Relaxed structures: Fm-3m LaMg3(110) on Pnma Ni3B(011)

1 cell of LaMg3(110) on 1 of Ni3B(011), with [1-10] along [100]; the film is strained by +5.0% and −2.7% in the plane and −1.2% along its normal. The learned potential PET-MAD placed the film on the substrate, for up to three pairs of terminations. DFT then relaxed up to 6 Å on each side of the interface, with the rest of the substrate held and the rest of the film rigid, and the same atoms of each slab alone.

The interface (16 B, 5 La, 15 Mg and 48 Ni atoms), relaxed in r2SCAN+rVV10:
84
Lattice="5.1392 0 0 0 7.842 0 0 0 40.32" pbc="T T F"
Ni 0.06 1.818 7.445
Ni 2.51 5.739 7.447
Ni 3.364 3.43 7.6
Ni 4.344 7.35 7.6
B 1.933 2.106 7.895
B 0.634 6.026 7.895
Ni 1.576 0.014 8.14
Ni 0.992 3.935 8.142
Ni 3.422 1.348 8.927
Ni 4.287 5.27 8.93
B 4.552 3.098 9.162
B 3.156 7.019 9.162
Ni 0.94 1.857 9.642
Ni 1.629 5.777 9.642
Ni 2.731 3.563 9.971
Ni 4.976 7.485 9.97
Ni 2.42 0.165 10.804
Ni 0.149 4.085 10.804
Ni 4.192 1.901 11.152
Ni 3.516 5.822 11.153
B 0.603 0.659 11.499
B 1.965 4.581 11.5
Ni 1.645 2.355 11.854
Ni 0.923 6.277 11.853
Ni 3.496 3.772 12.513
Ni 4.213 7.693 12.513
B 3.174 1.555 12.858
B 4.535 5.476 12.858
Ni 1.643 0.306 13.201
Ni 0.927 4.227 13.201
Ni 5.001 2.014 13.551
Ni 2.708 5.935 13.551
Ni 2.431 2.584 14.414
Ni 0.138 6.505 14.414
Ni 3.496 0.371 14.763
Ni 4.213 4.292 14.763
B 0.605 3.043 15.106
B 1.965 6.964 15.106
Ni 0.927 0.827 15.451
Ni 1.643 4.748 15.451
Ni 4.222 2.238 16.106
Ni 3.487 6.169 16.109
B 4.529 0.037 16.477
B 3.173 3.933 16.463
Ni 1.621 2.699 16.808
Ni 0.932 6.624 16.811
Ni 2.701 0.511 17.173
Ni 4.996 4.422 17.153
Ni 0.154 1.047 18.05
Ni 2.395 4.971 18.002
Ni 3.507 2.712 18.311
Ni 4.189 6.691 18.327
B 1.978 1.491 18.812
B 0.598 5.443 18.758
Ni 0.891 3.232 19.053
Ni 1.673 7.163 19.069
Ni 4.156 4.609 19.667
Ni 3.518 0.676 19.888
B 4.537 2.494 20.096
B 3.153 6.369 20.054
Ni 0.841 1.206 20.496
Ni 1.726 5.061 20.466
Ni 2.699 2.846 20.551
Ni 5.005 6.76 20.58
Mg 1.851 7.155 22.095
La 4.283 4.811 22.33
Mg 4.238 1.006 22.44
Mg 1.619 2.738 22.673
Mg 4.16 2.889 25.081
Mg 4.118 6.7 25.093
La 1.576 0.842 25.196
Mg 1.597 4.816 25.171
Mg 4.161 0.874 27.763
Mg 1.591 2.817 27.763
La 4.16 4.792 27.762
Mg 1.591 6.767 27.762
Mg 4.157 2.872 30.324
Mg 4.157 6.709 30.325
La 1.584 0.873 30.361
Mg 1.587 4.789 30.365
Mg 4.152 0.869 32.687
La 4.15 4.787 32.913
Mg 1.581 2.726 32.987
Mg 1.582 6.85 32.982

The slab of Pnma Ni3B(011) alone (16 B and 48 Ni atoms), relaxed in r2SCAN+rVV10:
64
Lattice="5.1392 0 0 0 7.842 0 0 0 26.88" pbc="T T F"
Ni 0.06 1.818 6.902
Ni 2.51 5.739 6.904
Ni 3.364 3.43 7.057
Ni 4.344 7.35 7.057
B 1.933 2.106 7.352
B 0.634 6.026 7.351
Ni 1.576 0.014 7.597
Ni 0.992 3.935 7.598
Ni 3.422 1.348 8.383
Ni 4.287 5.27 8.387
B 4.552 3.098 8.619
B 3.156 7.019 8.618
Ni 0.94 1.857 9.098
Ni 1.629 5.777 9.098
Ni 2.731 3.563 9.428
Ni 4.976 7.485 9.427
Ni 2.42 0.165 10.26
Ni 0.149 4.085 10.261
Ni 4.192 1.901 10.609
Ni 3.516 5.822 10.609
B 0.603 0.659 10.956
B 1.965 4.581 10.957
Ni 1.645 2.355 11.311
Ni 0.923 6.277 11.31
Ni 3.496 3.772 11.97
Ni 4.213 7.693 11.97
B 3.174 1.555 12.315
B 4.535 5.476 12.315
Ni 1.643 0.306 12.658
Ni 0.927 4.227 12.658
Ni 5.001 2.014 13.008
Ni 2.708 5.935 13.008
Ni 2.431 2.584 13.87
Ni 0.138 6.505 13.87
Ni 3.496 0.371 14.22
Ni 4.213 4.292 14.22
B 0.605 3.043 14.563
B 1.965 6.964 14.563
Ni 0.927 0.827 14.908
Ni 1.643 4.748 14.908
Ni 4.221 2.244 15.572
Ni 3.488 6.165 15.572
B 4.535 0.017 15.915
B 3.175 3.938 15.914
Ni 1.624 2.699 16.269
Ni 0.946 6.62 16.269
Ni 2.719 0.513 16.63
Ni 4.99 4.434 16.631
Ni 0.156 1.03 17.459
Ni 2.415 4.951 17.458
Ni 3.502 2.726 17.787
Ni 4.207 6.648 17.786
B 1.981 1.482 18.286
B 0.591 5.404 18.287
Ni 0.857 3.225 18.502
Ni 1.715 7.146 18.501
Ni 3.565 0.632 19.281
Ni 4.145 4.553 19.28
B 4.507 2.458 19.529
B 3.205 6.379 19.53
Ni 0.794 1.129 19.833
Ni 1.778 5.05 19.833
Ni 2.627 2.758 19.992
Ni 5.084 6.679 19.991

The strained slab of Fm-3m LaMg3(110) alone (5 La and 15 Mg atoms), relaxed in r2SCAN+rVV10:
20
Lattice="5.1392 0 0 0 7.842 0 0 0 24" pbc="T T F"
Mg 1.607 2.733 6.716
Mg 1.607 6.83 6.716
La 4.177 4.781 6.767
Mg 4.177 0.859 7.005
La 1.611 0.86 9.371
Mg 4.18 2.861 9.415
Mg 1.61 4.781 9.353
Mg 4.18 6.701 9.417
Mg 4.183 0.862 12.011
Mg 1.614 2.805 12.011
La 4.183 4.78 12.011
Mg 1.614 6.756 12.01
La 1.607 0.862 14.609
Mg 4.179 2.861 14.572
Mg 1.61 4.777 14.613
Mg 4.18 6.698 14.574
Mg 4.175 0.858 16.935
Mg 1.604 2.714 17.236
La 4.173 4.775 17.161
Mg 1.605 6.838 17.23

The interface (16 B, 5 La, 15 Mg and 48 Ni atoms), relaxed in r2SCAN+rVV10:
84
Lattice="5.1392 0 0 0 7.842 0 0 0 40.32" pbc="T T F"
Ni 4.803 5.202 6.968
Ni 2.494 5.689 7.768
Ni 3.445 3.45 7.98
Ni 4.256 7.34 7.988
B 0.658 6.144 8.301
B 2.06 2.158 8.475
Ni 0.969 3.806 8.477
Ni 1.668 0.059 8.602
Ni 3.605 1.358 9.291
Ni 4.292 5.262 9.34
B 4.546 3.146 9.623
B 3.165 7.003 9.601
Ni 0.863 1.846 9.961
Ni 1.633 5.74 10.005
Ni 2.694 3.507 10.324
Ni 5.01 7.461 10.341
Ni 2.432 0.199 11.178
Ni 0.145 4.104 11.222
Ni 3.502 5.827 11.536
Ni 4.208 1.908 11.562
B 0.608 0.647 11.88
B 1.971 4.565 11.873
Ni 1.637 2.352 12.23
Ni 0.933 6.278 12.235
Ni 3.496 3.772 12.9
Ni 4.213 7.693 12.9
B 3.174 1.555 13.245
B 4.535 5.476 13.245
Ni 1.643 0.306 13.588
Ni 0.927 4.227 13.588
Ni 5.001 2.014 13.938
Ni 2.708 5.935 13.938
Ni 2.431 2.584 14.8
Ni 0.138 6.505 14.8
Ni 3.496 0.371 15.15
Ni 4.213 4.292 15.15
B 0.605 3.043 15.493
B 1.965 6.964 15.493
Ni 0.927 0.827 15.838
Ni 1.643 4.748 15.838
Ni 4.218 2.236 16.517
Ni 3.502 6.181 16.509
B 3.163 3.921 16.837
B 4.531 0.037 16.862
Ni 1.62 2.687 17.195
Ni 0.927 6.618 17.184
Ni 4.98 4.412 17.532
Ni 2.706 0.496 17.566
Ni 0.124 1.045 18.439
Ni 2.438 4.985 18.352
Ni 3.456 2.741 18.761
Ni 4.263 6.661 18.79
B 0.609 5.386 19.096
B 1.947 1.47 19.185
Ni 0.844 3.221 19.398
Ni 1.612 7.135 19.457
Ni 3.505 0.588 20.191
Ni 4.169 4.692 20.221
B 4.467 2.409 20.442
B 3.175 6.418 20.411
Ni 1.826 4.97 20.699
Ni 0.815 1.189 20.874
Ni 2.61 2.764 21.059
Ni 0.216 3.45 21.846
La 0.617 6.597 22.175
Mg 3.782 1.156 22.597
Mg 3.225 4.401 22.919
Mg 1.277 2.087 23.474
Mg 1.116 4.581 25.27
Mg 1.153 0.133 25.562
Mg 3.687 6.274 25.586
La 3.764 2.369 25.668
Mg 3.665 0.347 28.22
Mg 1.096 2.295 28.221
Mg 3.666 4.238 28.221
La 1.095 6.213 28.221
Mg 1.092 0.289 30.783
La 3.658 2.295 30.819
Mg 1.092 4.294 30.782
Mg 3.661 6.21 30.823
Mg 1.087 2.291 33.145
Mg 3.656 0.429 33.44
Mg 3.655 4.147 33.446
La 1.085 6.208 33.371

The slab of Pnma Ni3B(011) alone (16 B and 48 Ni atoms), relaxed in r2SCAN+rVV10:
64
Lattice="5.1392 0 0 0 7.842 0 0 0 28" pbc="T T F"
Ni 4.803 5.202 6.598
Ni 2.494 5.689 7.398
Ni 3.445 3.45 7.61
Ni 4.256 7.34 7.618
B 0.658 6.144 7.931
B 2.06 2.158 8.105
Ni 0.969 3.806 8.107
Ni 1.668 0.059 8.232
Ni 3.605 1.358 8.921
Ni 4.292 5.262 8.97
B 3.165 7.003 9.231
B 4.546 3.146 9.253
Ni 0.863 1.846 9.591
Ni 1.633 5.74 9.635
Ni 2.694 3.507 9.954
Ni 5.01 7.461 9.971
Ni 2.432 0.199 10.808
Ni 0.145 4.104 10.851
Ni 4.208 1.908 11.192
Ni 3.502 5.827 11.166
B 0.608 0.647 11.51
B 1.971 4.565 11.503
Ni 1.637 2.352 11.86
Ni 0.933 6.278 11.865
Ni 3.496 3.772 12.53
Ni 4.213 7.693 12.53
B 3.174 1.555 12.875
B 4.535 5.476 12.875
Ni 1.643 0.306 13.218
Ni 0.927 4.227 13.218
Ni 5.001 2.014 13.568
Ni 2.708 5.935 13.568
Ni 2.431 2.584 14.43
Ni 0.138 6.505 14.43
Ni 3.496 0.371 14.78
Ni 4.213 4.292 14.78
B 0.605 3.043 15.123
B 1.965 6.964 15.123
Ni 0.927 0.827 15.468
Ni 1.643 4.748 15.468
Ni 4.208 2.238 16.132
Ni 3.496 6.17 16.154
B 4.533 0.026 16.48
B 3.171 3.946 16.481
Ni 1.643 2.688 16.823
Ni 0.928 6.612 16.817
Ni 4.998 4.411 17.148
Ni 2.708 0.478 17.198
Ni 0.119 1.057 18.027
Ni 2.453 4.996 18.048
Ni 3.497 2.77 18.372
Ni 4.277 6.672 18.433
B 0.602 5.363 18.747
B 1.968 1.507 18.791
Ni 0.853 3.236 19.028
Ni 1.546 7.152 19.082
Ni 3.473 0.611 19.772
Ni 4.183 4.693 19.885
B 3.079 6.331 19.913
B 4.473 2.364 20.08
Ni 0.867 1.156 20.392
Ni 1.686 5.045 20.392
Ni 2.624 2.805 20.597
Ni 0.337 3.305 21.408

The interface (16 B, 5 La, 15 Mg and 48 Ni atoms), relaxed in r2SCAN+rVV10:
84
Lattice="5.1392 0 0 0 7.842 0 0 0 40.32" pbc="T T F"
Ni 2.95 1.232 7.192
Ni 4.756 5.153 7.191
Ni 0.046 1.795 7.989
Ni 2.524 5.716 7.991
Ni 3.412 3.44 8.199
Ni 4.296 7.361 8.2
B 1.911 2.138 8.507
B 0.657 6.058 8.506
Ni 0.986 3.907 8.776
Ni 1.581 7.828 8.777
Ni 3.449 1.364 9.582
Ni 4.26 5.285 9.583
B 4.549 3.099 9.825
B 3.159 7.02 9.826
Ni 0.938 1.856 10.253
Ni 1.631 5.777 10.252
Ni 2.724 3.563 10.601
Ni 4.985 7.485 10.6
Ni 2.417 0.175 11.439
Ni 0.152 4.096 11.439
Ni 4.199 1.902 11.789
Ni 3.509 5.823 11.789
B 0.603 0.661 12.136
B 1.966 4.582 12.137
Ni 1.643 2.359 12.479
Ni 0.927 6.28 12.479
Ni 3.496 3.772 13.149
Ni 4.213 7.693 13.149
B 3.174 1.555 13.494
B 4.535 5.476 13.494
Ni 1.643 0.306 13.838
Ni 0.927 4.227 13.838
Ni 5.001 2.014 14.187
Ni 2.708 5.935 14.187
Ni 2.431 2.584 15.05
Ni 0.138 6.505 15.05
Ni 3.496 0.371 15.4
Ni 4.213 4.292 15.4
B 0.605 3.043 15.743
B 1.965 6.964 15.743
Ni 0.924 0.825 16.088
Ni 1.649 4.744 16.08
Ni 4.203 2.244 16.763
Ni 3.501 6.172 16.77
B 4.534 0.027 17.103
B 3.17 3.938 17.093
Ni 1.641 2.689 17.441
Ni 0.917 6.597 17.425
Ni 2.704 0.481 17.794
Ni 4.995 4.392 17.787
Ni 2.454 4.985 18.637
Ni 0.103 1.085 18.653
Ni 3.429 2.697 19.064
Ni 4.292 6.701 19.071
B 0.626 5.385 19.346
B 1.945 1.451 19.375
Ni 1.63 7.16 19.645
Ni 0.946 3.246 19.697
Ni 4.18 4.555 20.342
Ni 3.475 0.68 20.582
B 3.144 6.408 20.579
B 4.576 2.455 20.653
Ni 0.78 1.071 20.967
Ni 1.754 5.16 21.032
Mg 2.335 2.85 21.879
Mg 2.145 7.443 22.573
La 4.756 5.37 22.677
Mg 4.648 1.39 23.064
La 2.043 1.495 25.348
Mg 2.067 5.434 25.398
Mg 4.603 7.284 25.42
Mg 4.597 3.489 25.461
Mg 4.628 1.49 28.016
Mg 2.059 3.433 28.016
La 4.628 5.408 28.016
Mg 2.058 7.383 28.015
La 2.052 1.489 30.614
Mg 4.624 3.488 30.577
Mg 2.055 5.405 30.618
Mg 4.625 7.325 30.579
Mg 4.62 1.485 32.94
Mg 2.049 3.342 33.241
La 4.617 5.403 33.166
Mg 2.049 7.466 33.235

The slab of Pnma Ni3B(011) alone (16 B and 48 Ni atoms), relaxed in r2SCAN+rVV10:
64
Lattice="5.1392 0 0 0 7.842 0 0 0 26.88" pbc="T T F"
Ni 2.95 1.232 6.554
Ni 4.756 5.153 6.554
Ni 0.046 1.795 7.351
Ni 2.524 5.716 7.353
Ni 3.412 3.44 7.562
Ni 4.296 7.361 7.562
B 1.911 2.138 7.87
B 0.657 6.058 7.868
Ni 0.986 3.907 8.138
Ni 1.581 7.828 8.139
Ni 3.449 1.364 8.944
Ni 4.26 5.285 8.945
B 4.549 3.099 9.187
B 3.159 7.02 9.188
Ni 0.938 1.856 9.615
Ni 1.631 5.777 9.614
Ni 2.724 3.563 9.963
Ni 4.985 7.485 9.963
Ni 2.417 0.175 10.801
Ni 0.152 4.096 10.801
Ni 4.199 1.902 11.152
Ni 3.509 5.823 11.151
B 0.603 0.661 11.498
B 1.966 4.582 11.5
Ni 1.643 2.359 11.841
Ni 0.927 6.28 11.841
Ni 3.496 3.772 12.512
Ni 4.213 7.693 12.512
B 3.174 1.555 12.857
B 4.535 5.476 12.857
Ni 1.643 0.306 13.2
Ni 0.927 4.227 13.2
Ni 5.001 2.014 13.55
Ni 2.708 5.935 13.55
Ni 2.431 2.584 14.412
Ni 0.138 6.505 14.412
Ni 3.496 0.371 14.762
Ni 4.213 4.292 14.762
B 0.605 3.043 15.105
B 1.965 6.964 15.105
Ni 0.923 0.826 15.445
Ni 1.648 4.747 15.445
Ni 4.203 2.248 16.135
Ni 3.506 6.169 16.136
B 4.535 0.035 16.464
B 3.174 3.956 16.465
Ni 1.657 2.682 16.795
Ni 0.913 6.603 16.795
Ni 2.704 0.47 17.144
Ni 5.006 4.391 17.144
Ni 0.105 1.09 18.019
Ni 2.466 5.011 18.02
Ni 3.421 2.792 18.448
Ni 4.29 6.714 18.449
B 1.959 1.46 18.717
B 0.612 5.381 18.717
Ni 0.96 3.247 19.033
Ni 1.611 7.168 19.033
Ni 3.491 0.703 19.75
Ni 4.219 4.623 19.75
B 4.616 2.356 19.875
B 3.094 6.276 19.874
Ni 0.885 1.151 20.337
Ni 1.685 5.072 20.337
